Relaxed structures from a DFT study of the Ga vacancy at the Ga core of the 90° Shockley partial in GaAs (F-43m)

They can include metastable forms and reference structures, such as a clean host or a free molecule. Learned potentials proposed many of the starting structures, and made any amorphous part.

The defect in the dipole's cell (As288Ga287, charge -2, net moment 1 μB), relaxed in r2SCAN:
575
Lattice="19.6274 -19.6999 0.0151 21.968 19.6999 -0.0305 0 0 16.0337" pbc="T T T"
As 20.443 -16.827 0.027
Ga 22.735 -15.999 0.027
As 15.682 -13.534 0.022
As 22.629 -13.543 0.015
Ga 18.002 -12.709 0.021
Ga 24.91 -12.685 0.005
As 10.985 -10.254 0.029
As 17.97 -10.248 0.011
Ga 13.318 -9.405 0.005
Ga 20.289 -9.429 0.007
As 20.32 -6.972 0
Ga 29.486 -6.225 0.006
Ga 8.617 -6.104 0.023
Ga 15.704 -6.099 0
As 36.209 -3.759 0.008
As 8.547 -3.64 0.027
Ga 3.823 -2.868 0.027
Ga 1.133 0.415 0.04
Ga 35.873 0.358 -0.013
As 35.443 2.818 0.016
As 7.649 2.882 0
Ga 37.75 3.704 0.006
As 30.603 6.101 0.026
As 16.691 6.155 -0.012
As 23.576 6.157 -0.01
Ga 18.978 6.975 -0.014
Ga 25.907 6.971 -0.004
Ga 32.943 6.954 0.01
As 19.016 9.43 -0.005
As 25.95 9.436 -0.002
Ga 14.434 10.217 0.015
Ga 21.313 10.26 -0.009
Ga 28.278 10.263 0.012
As 21.282 12.718 -0.008
As 28.262 12.733 0.001
Ga 16.678 13.498 -0.005
Ga 23.585 13.542 -0.008
As 23.484 15.999 -0.011
Ga 18.839 16.81 -0.008
As 3.48 -0.415 0.101
Ga 8.039 0.416 0.096
Ga 30.591 3.612 0.07
As 14.4 12.656 0.056
Ga 31.804 -3.008 0.157
As 32.287 -0.656 0.557
Ga 11.217 0.659 1.737
As 14.863 -0.253 1.779
As 12.263 -3.58 1.881
As 28.746 -0.477 1.938
As 34.678 -0.517 1.915
Ga 24.301 0.421 1.918
As 10.983 3.045 1.938
Ga 13.338 3.749 1.871
Ga 8.714 7.017 1.946
As 16.986 -16.821 2.029
Ga 19.289 -15.989 2.03
As 19.176 -13.535 2.021
As 26.056 -13.503 1.995
Ga 14.473 -12.745 2.027
Ga 21.48 -12.716 2.017
As 14.469 -10.261 2.015
As 21.441 -10.261 2.007
As 28.314 -10.253 1.984
Ga 30.627 -9.502 1.992
Ga 9.818 -9.394 2.035
Ga 16.803 -9.423 2.016
Ga 23.742 -9.434 2.005
As 30.613 -7.076 1.994
As 16.839 -6.957 2.012
As 23.765 -6.983 1.998
As 9.832 -6.903 2.025
Ga 26.068 -6.175 1.992
Ga 12.182 -6.053 1.955
Ga 19.174 -6.14 2.005
As 5.041 -3.667 2.037
As 19.293 -3.684 2
As 26.154 -3.721 1.986
Ga 21.626 -2.857 1.988
Ga 28.457 -2.935 1.991
Ga 35.106 -2.915 2.022
Ga 14.688 -2.682 1.971
As 21.942 -0.409 1.964
Ga 17.237 0.395 1.952
Ga 39.293 0.423 1.995
As 4.255 2.871 2.016
As 17.66 2.853 1.957
As 24.624 2.868 1.973
Ga 34.172 3.554 2.027
Ga 19.963 3.679 1.978
Ga 27.001 3.659 1.984
Ga 6.508 3.757 1.98
As 20.111 6.143 1.988
As 27.085 6.132 1.993
As 34.105 6.064 2.006
As 13.275 6.192 1.986
Ga 29.435 6.936 2.036
Ga 15.569 6.977 1.987
Ga 22.419 6.978 1.991
As 15.579 9.419 2.013
As 22.468 9.44 1.996
As 29.463 9.426 2.016
Ga 17.866 10.245 1.998
Ga 24.784 10.268 1.999
As 17.829 12.695 2.001
As 24.766 12.732 1.999
Ga 20.115 13.528 1.997
Ga 27.086 13.569 2.006
As 20.009 15.98 1.991
Ga 22.289 16.815 1.99
As 21.984 19.273 1.999
Ga 32.891 -6.259 2.095
Ga 7.367 -2.792 2.068
Ga 4.69 0.425 2.083
As 31.715 2.75 2.113
As 32.861 -3.831 2.18
As 7.088 -0.331 2.221
Ga 31.019 0.363 2.35
As 11.791 -0.42 3.832
Ga 11.163 -2.814 3.928
Ga 27.625 0.398 3.897
Ga 35.837 0.402 3.893
As 20.449 -16.826 4.033
Ga 22.74 -15.997 4.036
As 15.688 -13.538 4.026
As 22.627 -13.546 4.022
Ga 18.007 -12.713 4.023
Ga 24.917 -12.721 4.014
As 10.984 -10.265 4.032
As 17.976 -10.256 4.014
As 24.871 -10.275 4.006
Ga 27.166 -9.474 3.993
Ga 13.308 -9.388 4.013
Ga 20.294 -9.436 4.011
As 20.327 -6.981 4.002
As 27.161 -7.041 3.995
As 13.328 -6.902 3.992
Ga 29.471 -6.327 3.995
Ga 22.638 -6.151 3.999
Ga 15.682 -6.092 4.011
Ga 8.671 -6.021 4.037
As 29.467 -3.914 3.978
As 22.752 -3.698 3.989
As 36.241 -3.749 4.02
As 15.765 -3.629 3.998
As 8.684 -3.515 4.049
Ga 3.796 -2.878 4.03
Ga 25.064 -2.877 3.985
Ga 18.138 -2.834 3.997
As 3.473 -0.42 4.032
As 18.412 -0.387 3.982
As 25.325 -0.424 3.96
As 38.194 -0.425 3.994
Ga 1.151 0.419 4.013
Ga 14.159 0.386 3.979
Ga 20.784 0.417 3.974
As 28.145 2.822 4.011
As 35.444 2.848 4.021
As 14.286 2.872 3.959
As 21.123 2.867 3.976
As 7.582 3.002 4.014
Ga 16.582 3.678 3.974
Ga 23.46 3.693 3.977
Ga 37.762 3.704 3.999
Ga 9.853 3.843 3.983
As 16.678 6.139 3.996
As 23.584 6.158 3.989
As 9.85 6.264 3.956
Ga 32.943 6.94 4.013
Ga 12.158 7.007 3.984
Ga 18.973 6.961 3.992
Ga 25.916 6.979 3.993
As 12.139 9.439 3.997
As 19.009 9.417 3.998
As 25.965 9.451 3.999
Ga 14.443 10.209 4.022
Ga 21.306 10.251 4
Ga 28.297 10.291 4.011
As 21.274 12.708 4.001
As 28.303 12.776 4.007
Ga 16.691 13.504 4.012
Ga 23.576 13.532 4.001
As 23.466 15.988 3.997
Ga 18.867 16.82 3.999
Ga 30.578 3.591 4.107
As 30.599 6.085 4.065
As 14.424 12.64 4.056
Ga 31.684 -3.034 4.19
Ga 8.088 0.616 4.337
As 31.176 -0.632 4.699
Ga 10.301 0.612 5.432
As 28.871 -0.616 5.736
As 34.836 -0.461 5.929
As 10.952 2.939 5.935
As 16.977 -16.823 6.04
Ga 19.284 -15.995 6.039
As 19.172 -13.54 6.03
As 26.05 -13.501 6.035
Ga 14.514 -12.702 6.028
Ga 21.478 -12.721 6.028
As 21.438 -10.266 6.017
As 14.489 -10.235 6.014
As 28.313 -10.246 6.002
Ga 30.621 -9.48 6.017
Ga 9.818 -9.399 6.036
Ga 16.821 -9.42 6.016
Ga 23.739 -9.44 6.009
As 16.855 -6.963 6
As 23.76 -6.991 6.004
As 30.612 -7.048 6.022
As 9.83 -6.909 6.039
Ga 26.064 -6.196 5.999
Ga 12.18 -6.061 6.018
Ga 19.186 -6.145 6.002
As 26.134 -3.75 5.994
As 5.001 -3.704 6.03
As 19.307 -3.69 5.984
As 12.233 -3.576 6.02
Ga 28.436 -3.017 5.961
Ga 21.638 -2.86 5.99
Ga 35.095 -2.925 6.012
Ga 7.307 -2.819 6.037
Ga 14.655 -2.78 6.038
As 21.936 -0.41 5.971
Ga 17.315 0.412 6.041
Ga 24.26 0.436 5.969
Ga 39.329 0.425 5.985
As 4.239 2.876 6.033
As 17.688 2.863 5.994
As 24.605 2.88 5.989
Ga 13.25 3.722 5.97
Ga 20.002 3.682 5.988
Ga 26.967 3.692 5.984
Ga 34.252 3.688 6.039
Ga 6.502 3.758 6.041
As 20.117 6.146 5.997
As 13.262 6.17 5.986
As 27.072 6.155 6.005
As 34.159 6.153 6.019
Ga 8.712 7.019 5.978
Ga 15.562 6.962 6.003
Ga 22.427 6.972 5.995
Ga 29.42 6.963 6.039
As 15.576 9.407 6.024
As 22.466 9.432 6.003
As 29.456 9.442 6.022
Ga 17.87 10.229 6.004
Ga 24.781 10.252 6.004
As 17.841 12.676 6.005
As 24.752 12.713 6.005
Ga 20.122 13.529 6.008
Ga 27.067 13.541 6.006
As 20.021 15.984 6.005
Ga 22.303 16.823 6.008
As 22.04 19.287 6.01
Ga 32.907 -6.274 6.073
As 32.877 -3.841 6.136
As 6.758 -0.406 6.127
Ga 4.48 0.412 6.082
As 31.92 2.817 6.13
As 14.923 -0.33 6.18
Ga 32.586 0.431 6.396
As 10.193 -0.394 7.704
Ga 10.827 -2.787 7.933
As 25.479 -0.416 7.906
Ga 27.876 0.414 7.857
Ga 35.941 0.384 7.911
As 20.443 -16.825 8.05
Ga 22.732 -15.995 8.048
As 15.686 -13.532 8.039
As 22.631 -13.537 8.035
Ga 18.008 -12.711 8.036
Ga 24.912 -12.677 8.027
As 10.983 -10.254 8.045
As 17.975 -10.253 8.024
As 24.884 -10.233 8.017
Ga 13.318 -9.417 8.022
Ga 20.294 -9.432 8.021
Ga 27.186 -9.425 8.004
As 20.326 -6.974 8.011
As 27.204 -6.98 8.007
As 13.36 -6.946 8
Ga 29.512 -6.196 8.019
Ga 8.599 -6.12 8.044
Ga 15.711 -6.141 8.011
Ga 22.642 -6.148 8.007
As 36.233 -3.785 8.006
As 8.51 -3.663 8.05
As 15.834 -3.689 7.996
As 22.761 -3.689 7.996
As 29.567 -3.739 8.007
Ga 18.192 -2.868 8
Ga 25.079 -2.86 7.988
As 18.532 -0.424 7.986
As 38.25 -0.431 7.998
Ga 20.845 0.421 7.978
As 35.454 2.825 8.032
As 7.638 2.878 8.019
As 21.136 2.871 7.998
As 28.18 2.854 7.964
As 14.362 3.006 8.009
Ga 16.647 3.747 8.005
Ga 23.464 3.704 7.996
Ga 37.766 3.709 8.022
Ga 9.881 3.778 7.952
As 30.602 6.101 8.039
As 9.846 6.213 7.969
As 16.71 6.186 8.011
As 23.578 6.161 8.006
Ga 12.148 6.984 7.99
Ga 19.002 6.991 8.006
Ga 25.908 6.971 8.012
Ga 32.941 6.956 8.021
As 12.138 9.415 7.995
As 19.022 9.441 8.013
As 25.947 9.434 8.014
Ga 14.436 10.211 8.03
Ga 21.32 10.262 8.01
Ga 28.273 10.256 8.027
As 21.284 12.718 8.013
As 28.249 12.721 8.018
Ga 16.693 13.475 8.005
Ga 23.587 13.54 8.014
As 23.482 15.995 8.014
Ga 18.858 16.803 8.009
Ga 3.818 -2.87 8.052
As 3.48 -0.417 8.135
Ga 1.147 0.418 8.082
Ga 7.907 0.394 8.116
Ga 30.591 3.612 8.078
As 14.408 12.65 8.067
Ga 31.881 -3.01 8.198
Ga 13.888 0.623 8.268
As 32.44 -0.621 8.694
Ga 11.666 0.615 9.357
As 34.713 -0.607 9.783
As 12.255 -3.564 9.885
As 28.763 -0.47 9.927
Ga 24.319 0.425 9.929
As 10.985 2.94 9.929
As 16.991 -16.817 10.05
As 19.176 -13.533 10.041
As 26.054 -13.508 10.015
Ga 14.473 -12.745 10.043
Ga 21.481 -12.713 10.036
As 14.47 -10.263 10.034
As 21.443 -10.258 10.026
As 28.309 -10.25 10.002
Ga 30.622 -9.505 10.011
Ga 16.807 -9.436 10.03
Ga 23.744 -9.429 10.023
As 30.608 -7.078 10.011
As 16.847 -6.973 10.027
As 23.768 -6.977 10.014
As 9.836 -6.898 10.041
Ga 19.181 -6.151 10.018
Ga 26.073 -6.167 10.008
Ga 12.188 -6.045 9.97
As 19.309 -3.694 10.015
As 26.161 -3.711 9.997
Ga 35.108 -3.025 10.025
Ga 21.641 -2.857 9.999
Ga 28.467 -2.929 10.005
Ga 14.71 -2.807 9.986
As 15.22 -0.399 10.031
As 21.97 -0.408 9.978
Ga 17.508 0.407 10.021
Ga 39.287 0.429 10.025
As 4.25 2.87 10.037
As 17.715 2.869 10.01
As 24.63 2.873 9.991
Ga 34.156 3.568 10.03
Ga 6.505 3.75 9.998
Ga 20.014 3.695 10.009
Ga 27.005 3.663 10.001
Ga 13.236 3.818 10.006
As 27.087 6.136 10.01
As 34.102 6.072 10.019
As 13.277 6.24 10.013
As 20.125 6.155 10.012
Ga 29.436 6.942 10.049
Ga 8.709 7.021 9.966
Ga 15.582 6.985 10.021
Ga 22.432 6.984 10.013
As 15.584 9.423 10.031
As 22.472 9.444 10.017
As 29.465 9.43 10.031
Ga 17.872 10.247 10.021
Ga 24.787 10.268 10.019
As 17.832 12.696 10.024
As 24.765 12.729 10.02
Ga 20.119 13.527 10.019
Ga 27.084 13.565 10.028
As 20.01 15.981 10.016
Ga 22.291 16.817 10.016
As 21.982 19.276 10.038
Ga 19.295 -15.986 10.053
Ga 9.82 -9.389 10.052
Ga 32.895 -6.3 10.114
As 5.035 -3.674 10.06
Ga 7.356 -2.798 10.101
Ga 4.675 0.423 10.122
As 31.703 2.769 10.133
As 32.857 -3.872 10.224
As 7.053 -0.343 10.267
Ga 31.02 0.386 10.404
As 11.824 -0.363 11.669
Ga 27.639 0.395 11.906
Ga 9.874 3.821 11.949
As 15.678 -13.544 12.044
As 22.626 -13.546 12.042
Ga 18.001 -12.717 12.042
Ga 24.917 -12.722 12.032
As 10.985 -10.261 12.05
As 17.972 -10.258 12.035
As 24.868 -10.275 12.024
Ga 27.163 -9.475 12.012
Ga 13.308 -9.381 12.03
Ga 20.291 -9.437 12.029
As 20.325 -6.981 12.022
As 27.157 -7.042 12.012
As 13.332 -6.894 12.008
Ga 29.467 -6.333 12.015
Ga 15.692 -6.105 12.026
Ga 22.636 -6.149 12.015
As 29.455 -3.919 11.994
As 15.793 -3.652 12.03
As 22.75 -3.694 12.007
Ga 25.063 -2.872 11.998
Ga 18.164 -2.843 12.012
Ga 11.214 -2.737 11.952
As 25.332 -0.419 11.976
As 38.081 -0.428 11.963
Ga 20.862 0.417 12.014
Ga 35.688 0.407 11.952
As 28.144 2.824 12.028
As 14.291 2.852 11.98
As 21.143 2.871 12.013
As 35.416 2.855 12.024
As 7.597 2.991 12.023
Ga 16.578 3.671 12.021
Ga 23.473 3.697 12.002
Ga 37.755 3.697 12.013
As 16.682 6.136 12.021
As 9.855 6.248 11.959
As 23.593 6.161 12.011
Ga 32.942 6.944 12.032
Ga 12.154 7.015 12.021
Ga 18.975 6.963 12.017
Ga 25.923 6.982 12.013
As 12.134 9.444 12.017
As 19.01 9.42 12.021
As 25.971 9.454 12.018
Ga 14.443 10.199 12.043
Ga 21.307 10.253 12.021
Ga 28.303 10.297 12.029
As 21.275 12.71 12.023
As 28.314 12.782 12.023
Ga 16.686 13.496 12.036
Ga 23.577 13.534 12.022
As 23.467 15.989 12.021
Ga 18.847 16.82 12.013
As 20.451 -16.826 12.057
Ga 22.743 -15.998 12.057
Ga 8.683 -6.004 12.054
As 36.226 -3.754 12.06
As 8.717 -3.499 12.058
Ga 3.8 -2.878 12.055
As 3.482 -0.419 12.083
As 18.528 -0.403 12.064
Ga 14.165 0.347 12.09
Ga 1.152 0.419 12.053
Ga 30.567 3.613 12.13
As 30.594 6.1 12.081
As 14.422 12.627 12.081
Ga 31.669 -3.044 12.221
Ga 8.123 0.605 12.345
As 31.14 -0.639 12.694
Ga 10.396 0.671 13.331
As 28.854 -0.631 13.757
As 10.989 2.977 13.92
As 19.164 -13.542 14.05
As 26.056 -13.506 14.05
Ga 14.509 -12.7 14.048
Ga 21.472 -12.724 14.045
As 21.432 -10.268 14.036
As 28.313 -10.258 14.016
As 14.487 -10.232 14.031
Ga 30.618 -9.485 14.038
Ga 16.817 -9.413 14.037
Ga 23.733 -9.443 14.026
As 30.601 -7.058 14.043
As 16.851 -6.955 14.028
As 23.751 -6.994 14.022
Ga 26.055 -6.202 14.017
Ga 19.183 -6.14 14.024
Ga 12.19 -6.025 14.031
As 26.115 -3.756 14.009
As 5.02 -3.697 14.047
As 19.304 -3.687 14.018
As 12.277 -3.544 14.03
Ga 28.415 -3.033 13.981
Ga 21.636 -2.859 14.014
Ga 35.059 -2.918 14.049
Ga 7.336 -2.824 14.045
Ga 14.705 -2.664 14.034
As 34.75 -0.459 13.999
As 21.955 -0.412 14.027
Ga 17.248 0.384 14.033
Ga 24.277 0.433 14.003
Ga 39.243 0.417 13.988
As 17.669 2.847 14.032
As 4.254 2.875 14.05
As 24.61 2.879 14.015
Ga 19.972 3.676 14.012
Ga 26.97 3.69 14.009
Ga 6.517 3.754 14.045
As 13.27 6.149 13.998
As 20.116 6.141 14.018
As 27.076 6.155 14.025
As 34.156 6.15 14.036
Ga 8.72 7.005 13.984
Ga 15.556 6.965 14.028
Ga 22.424 6.971 14.015
As 15.576 9.409 14.045
As 22.469 9.432 14.021
As 29.461 9.449 14.041
Ga 17.866 10.234 14.026
Ga 24.784 10.255 14.022
As 17.834 12.684 14.033
As 24.759 12.716 14.022
Ga 20.114 13.535 14.024
Ga 27.077 13.546 14.022
As 20.007 15.993 14.021
Ga 22.291 16.827 14.022
As 21.981 19.286 14.012
As 16.964 -16.824 14.053
Ga 19.277 -15.999 14.055
Ga 9.823 -9.39 14.055
As 9.844 -6.898 14.053
Ga 32.896 -6.283 14.092
Ga 4.537 0.416 14.116
As 31.898 2.833 14.139
Ga 13.325 3.686 14.062
Ga 34.233 3.684 14.066
Ga 29.421 6.969 14.063
As 32.851 -3.857 14.161
As 6.837 -0.404 14.17
As 14.882 -0.245 14.3
Ga 32.466 0.434 14.418
As 10.43 -0.338 15.718
As 25.485 -0.422 15.94
Ga 27.883 0.407 15.892
Ga 9.881 3.782 15.928
As 24.876 -10.243 16.032
Ga 27.178 -9.446 16.018
As 27.185 -7.005 16.023
As 13.36 -6.934 16.014
Ga 22.636 -6.149 16.028
As 29.518 -3.784 16.023
As 15.808 -3.65 16.023
As 22.754 -3.69 16.021
Ga 25.073 -2.864 16.013
Ga 10.887 -2.784 15.964
Ga 18.162 -2.845 16.023
As 18.464 -0.404 16.017
As 38.203 -0.43 16.018
Ga 20.789 0.416 16.011
As 14.323 2.661 16
As 28.182 2.849 15.987
As 21.119 2.865 16.015
Ga 16.485 3.706 16.006
Ga 23.45 3.699 16.015
As 9.859 6.215 15.983
Ga 12.168 6.975 15.999
As 12.141 9.409 16.013
